Relaxed crystal structures

Cu2HgRuSe4 (R-3m), relaxed in r2SCAN+rVV10:
{"group": "R-3m", "cell": {"a": 3.811, "c": 41.073}, "sites": [["Cu", "6c", 0, 0, 0.2539], ["Hg", "3a", 0, 0, 0], ["Ru", "3b", 0, 0, 0.5], ["Se", "6c", 0, 0, 0.0613], ["Se", "6c", 0, 0, 0.1967]]}

Cu2HgRuSe4 (I-42m), relaxed in r2SCAN+rVV10:
{"group": "I-42m", "cell": {"a": 5.798, "c": 10.592}, "sites": [["Ru", "2a", 0, 0, 0], ["Hg", "2b", 0, 0, 0.5], ["Cu", "4d", 0, 0.5, 0.25], ["Se", "8i", 0.225, 0.225, 0.1369]]}

Cu2HgRuSe4 (P21/c), relaxed in r2SCAN+rVV10:
{"group": "P2_1/c", "cell": {"a": 8.655, "b": 6.17, "c": 6.19, "beta": 107.05}, "sites": [["Ru", "2a", 0, 0, 0], ["Hg", "2b", 0.5, 0, 0], ["Se", "4e", 0.0715, 0.8697, 0.6612], ["Se", "4e", 0.2913, 0.4217, 0.7124], ["Cu", "4e", 0.2907, 0.0552, 0.5947]]}

Cu2HgRuSe4 (P2/m), relaxed in r2SCAN+rVV10:
{"group": "P2/m", "cell": {"a": 5.035, "b": 3.837, "c": 8.072, "beta": 104.18}, "sites": [["Ru", "1a", 0, 0, 0], ["Hg", "1c", 0, 0, 0.5], ["Se", "2n", 0.7482, 0.5, 0.0903], ["Se", "2m", 0.3038, 0, 0.2903], ["Cu", "2n", 0.5888, 0.5, 0.3502]]}

Cu2HgRuSe4 (P21), relaxed in r2SCAN+rVV10:
{"group": "P2_1", "cell": {"a": 5.963, "b": 5.99, "c": 43.74, "beta": 86.27}, "sites": [["Ru", "2a", 0.75, 0.0078, 0], ["Ru", "2a", 0.2174, 0.0087, 0.0681], ["Ru", "2a", 0.7176, 0.5067, 0.068], ["Ru", "2a", 0.693, 0, 0.1358], ["Ru", "2a", 0.193, 0.5149, 0.1358], ["Se", "2a", 0.1224, 0.8877, 0.0164], ["Se", "2a", 0.6224, 0.6279, 0.0164], ["Se", "2a", 0.1049, 0.3872, 0.0517], ["Se", "2a", 0.6047, 0.1283, 0.0517], ["Se", "2a", 0.3286, 0.6278, 0.0842], ["Se", "2a", 0.8288, 0.8876, 0.0843], ["Se", "2a", 0.8186, 0.3826, 0.1201], ["Se", "2a", 0.3176, 0.132, 0.1203], ["Se", "2a", 0.0577, 0.8921, 0.1512], ["Se", "2a", 0.5585, 0.6226, 0.1508], ["Se", "2a", 0.075, 0.4574, 0.1932], ["Se", "2a", 0.5685, 0.0495, 0.1936], ["Se", "2a", 0.137, 1.0026, 0.258], ["Se", "2a", 0.6498, 0.5198, 0.2594], ["Se", "2a", 0.0218, 0.5674, 0.3171], ["Se", "2a", 0.5127, 0.0079, 0.3185], ["Se", "2a", 0.1112, -0.0341, 0.3912], ["Se", "2a", 0.6085, 0.4706, 0.3931], ["Se", "2a", -0.034, 0.4774, 0.4637], ["Se", "2a", 0.4705, -0.0229, 0.4643], ["Cu", "2a", 0.1418, 0.0553, 0.199], ["Cu", "2a", 0.6575, 0.4535, 0.1971], ["Cu", "2a", 0.3373, 0.3301, 0.2342], ["Cu", "2a", 0.8078, 0.1779, 0.2345], ["Cu", "2a", 0.3402, 0.7195, 0.2155], ["Cu", "2a", 0.831, 0.7833, 0.2187], ["Cu", "2a", 0.7972, 0.2682, 0.2992], ["Cu", "2a", 0.2804, 0.6424, 0.2738], ["Cu", "2a", 0.2474, 0.2612, 0.2982], ["Cu", "2a", 0.7635, 0.8872, 0.277], ["Hg", "2a", 0.8109, 0.1149, 0.3575], ["Hg", "2a", 0.3183, 0.5686, 0.3561], ["Hg", "2a", 0.7939, 0.8246, 0.4287], ["Hg", "2a", 0.2789, 0.3001, 0.4279], ["Hg", "2a", 0.7514, 0.1452, 0.5006]]}

Cu2HgRuSe4 (P21), relaxed in r2SCAN+rVV10:
{"group": "P2_1", "cell": {"a": 6.008, "b": 5.995, "c": 42.756, "beta": 87.57}, "sites": [["Ru", "2a", 0.75, 0.0048, 0], ["Ru", "2a", 0.2283, 0.0052, 0.0695], ["Ru", "2a", 0.7289, 0.5043, 0.0694], ["Ru", "2a", 0.7131, 0, 0.1389], ["Ru", "2a", 0.2146, 0.5098, 0.1389], ["Se", "2a", 0.1247, 0.8848, 0.0167], ["Se", "2a", 0.6247, 0.6251, 0.0167], ["Se", "2a", 0.1126, 0.384, 0.0527], ["Se", "2a", 0.6125, 0.1256, 0.0529], ["Se", "2a", 0.3419, 0.6244, 0.0856], ["Se", "2a", 0.8438, 0.8861, 0.0858], ["Se", "2a", 0.8385, 0.3822, 0.1229], ["Se", "2a", 0.3322, 0.1243, 0.1232], ["Se", "2a", 0.0816, 0.8856, 0.1553], ["Se", "2a", 0.5808, 0.6317, 0.1519], ["Se", "2a", 0.1392, 0.411, 0.1955], ["Se", "2a", 0.5841, 0.0931, 0.1942], ["Se", "2a", 0.1417, -0.0717, 0.2756], ["Se", "2a", 0.6678, 0.4334, 0.2706], ["Se", "2a", 0.1049, 0.55, 0.3432], ["Se", "2a", 0.5851, 0.062, 0.3447], ["Se", "2a", 0.0018, -0.0437, 0.4073], ["Se", "2a", 0.5185, 0.4494, 0.4066], ["Se", "2a", 0.0748, 0.533, 0.4648], ["Se", "2a", 0.5205, 0.0025, 0.4725], ["Hg", "2a", 0.7368, 0.5465, 0.2096], ["Hg", "2a", 0.8876, 0.0318, 0.2322], ["Hg", "2a", 0.3235, 0.7599, 0.2223], ["Hg", "2a", 0.715, 0.7552, 0.3079], ["Hg", "2a", 0.2746, 0.3153, 0.2971], ["Cu", "2a", 0.787, 0.3823, 0.3656], ["Cu", "2a", 0.1727, 0.2773, 0.3822], ["Cu", "2a", 0.2749, 0.8724, 0.3669], ["Cu", "2a", 0.664, 0.7915, 0.3849], ["Cu", "2a", 0.8656, 0.3165, 0.4276], ["Cu", "2a", 0.256, 0.1866, 0.4396], ["Cu", "2a", 0.3409, 0.7909, 0.4276], ["Cu", "2a", 0.7086, 0.6859, 0.4472], ["Cu", "2a", 0.7256, 0.344, 0.4862], ["Cu", "2a", 0.157, 0.2277, 0.4975]]}

Cu2HgRuSe4 (P2/m), relaxed in r2SCAN+rVV10:
{"group": "P2/m", "cell": {"a": 4.978, "b": 3.755, "c": 75.478, "beta": 95.27}, "sites": [["Ru", "1a", 0, 0, 0], ["Ru", "2n", 0.5551, 0.5, 0.0395], ["Ru", "2m", 0.1103, 0, 0.0791], ["Ru", "2n", 0.6665, 0.5, 0.1187], ["Ru", "2m", 0.215, 0, 0.158], ["Se", "2n", 0.7233, 0.5, 0.0099], ["Se", "2m", 0.2507, 0, 0.0296], ["Se", "2m", 0.8594, 0, 0.0495], ["Se", "2n", 0.3868, 0.5, 0.0692], ["Se", "2n", 0.8333, 0.5, 0.089], ["Se", "2m", 0.3612, 0, 0.1087], ["Se", "2m", 0.9702, 0, 0.1285], ["Se", "2n", 0.4993, 0.5, 0.1484], ["Se", "2n", 0.9456, 0.5, 0.1681], ["Se", "2m", 0.453, 0, 0.188], ["Se", "2m", 0.7668, 0, 0.2329], ["Se", "2n", 0.268, 0.5, 0.254], ["Se", "2n", 0.3384, 0.5, 0.3067], ["Se", "2m", 0.7958, 0, 0.3342], ["Se", "2m", 0.1182, 0, 0.3793], ["Se", "2n", 0.691, 0.5, 0.4008], ["Se", "2n", 1.0129, 0.5, 0.4459], ["Se", "2m", 0.4708, 0, 0.4734], ["Cu", "2n", 0.7308, 0.5, 0.1961], ["Cu", "2n", 0.5, 0.5, 0.2275], ["Cu", "2m", 0.4998, 0, 0.2663], ["Cu", "2m", 0.1192, 0, 0.2935], ["Cu", "2n", 0.0479, 0.5, 0.3283], ["Cu", "2n", 0.9739, 0.5, 0.3611], ["Cu", "2m", 0.836, 0, 0.419], ["Cu", "2m", 0.7602, 0, 0.4517], ["Cu", "2n", 0.6938, 0.5, 0.4863], ["Hg", "2m", 1.1158, 0, 0.211], ["Hg", "2n", 0.8106, 0.5, 0.2797], ["Hg", "2m", 0.4779, 0, 0.3583], ["Hg", "2n", 0.3319, 0.5, 0.4218], ["Hg", "1c", 0, 0, 0.5]]}

Cu2HgRuSe4 (P21/m), relaxed in r2SCAN+rVV10:
{"group": "P2_1/m", "cell": {"a": 6.019, "b": 3.779, "c": 14.087, "beta": 95.68}, "sites": [["Ru", "2e", 0.212, 0.25, 0.0097], ["Se", "2e", 0.6187, 0.25, 0.0802], ["Se", "2e", 0.1048, 0.75, 0.1121], ["Cu", "2e", 0.675, 0.25, 0.2472], ["Cu", "2e", 0.1132, 0.75, 0.2807], ["Se", "2e", 1.0113, 0.25, 0.3697], ["Se", "2e", 0.5101, 0.75, 0.3056], ["Hg", "2e", 0.2986, 0.25, 0.5206]]}

RuSe2 (P21/m), relaxed in r2SCAN+rVV10:
{"group": "P2_1/m", "cell": {"a": 5.781, "b": 3.577, "c": 5.849, "beta": 89.45}, "sites": [["Ru", "2e", 0.1992, 0.25, 0], ["Se", "2e", 0.5859, 0.25, 0.2132], ["Se", "2e", 0.0973, 0.75, 0.2772]]}

Cu2HgRuSe4 (Pca21), relaxed in r2SCAN+rVV10:
{"group": "Pca2_1", "cell": {"a": 5.946, "b": 34.693, "c": 5.924}, "sites": [["Cu", "4a", 0.0335, 0.2083, 0], ["Cu", "4a", 0.117, 0.5353, 0.4724], ["Cu", "4a", 0.1624, 0.7611, 0.1226], ["Cu", "4a", 0.2481, 0.4319, 0.1134], ["Hg", "4a", 0.0219, 0.3613, 0.2196], ["Hg", "4a", 0.0162, 0.312, 0.5558], ["Ru", "4a", 0.0004, 0.043, 0.986], ["Ru", "4a", 0.0043, 0.8711, 0.9893], ["Se", "4a", 0.006, 0.4709, 0.3728], ["Se", "4a", 0.0208, 0.725, 0.4477], ["Se", "4a", 0.0309, 0.5995, 0.3484], ["Se", "4a", 0.0772, 0.1979, 0.4024], ["Se", "4a", 0.1171, 0.8515, 0.3652], ["Se", "4a", 0.1199, 0.0222, 0.3659], ["Se", "4a", 0.1197, 0.9365, 0.105], ["Se", "4a", 0.1221, 0.1085, 0.1071]]}
